Relaxed structures from a DFT study of gaseous Al(CF3)3; name: tris(trifluoromethyl)aluminium

They can include metastable forms and fragments. An ion may have rearranged or come apart. Learned potentials proposed many of the starting structures.

The neutral form of Al(CF3)3 (1 Al, 3 C and 9 F atoms, singlet), relaxed in ωB97X-D3(BJ):
13
pbc="F F F"
Al 0.01 -0.002 0.001
F -1.507 -0.419 -2.362
C -1.637 -0.534 -1.02
F -1.975 -1.827 -0.766
F -2.706 0.228 -0.662
F 0.989 -0.945 2.461
C 0.01 -0.118 2.008
F -1.158 -0.578 2.515
F 0.231 1.1 2.573
F 2.097 -0.289 -1.858
C 1.635 0.649 -0.987
F 1.34 1.755 -1.723
F 2.671 0.979 -0.181

The cation of Al(CF3)3 (1 Al, 3 C and 9 F atoms, charge +1, doublet), relaxed in ωB97X-D3(BJ):
13
pbc="F F F"
Al -0.334 0.288 -0.313
F 2.142 -2.693 -1.385
C 0.978 -2.544 -0.838
F 0.57 -3.565 -0.152
F 1.004 -1.417 -0.009
F -1.571 -0.765 -0.066
C 0.54 0.795 1.57
F 1.728 0.537 1.907
F -0.08 1.387 2.503
F -2.44 2.125 -1.427
C -1.597 2.025 -0.492
F 0.666 0.754 -1.53
F -1.608 3.073 0.231

The anion of Al(CF3)3 (1 Al, 3 C and 9 F atoms, charge -1, doublet), relaxed in ωB97X-D3(BJ):
13
pbc="F F F"
Al 0.308 -0.822 -0.045
F -1.433 -0.817 -2.364
C -1.497 -0.586 -1.009
F -2.474 -1.445 -0.558
F -2.06 0.661 -0.898
F 1.12 -0.226 2.673
C -0.01 -0.187 1.889
F -0.93 -0.952 2.571
F -0.472 1.099 2.015
F 1.879 0.283 -2.213
C 1.593 0.547 -0.893
F 1.153 1.847 -0.891
F 2.823 0.598 -0.277
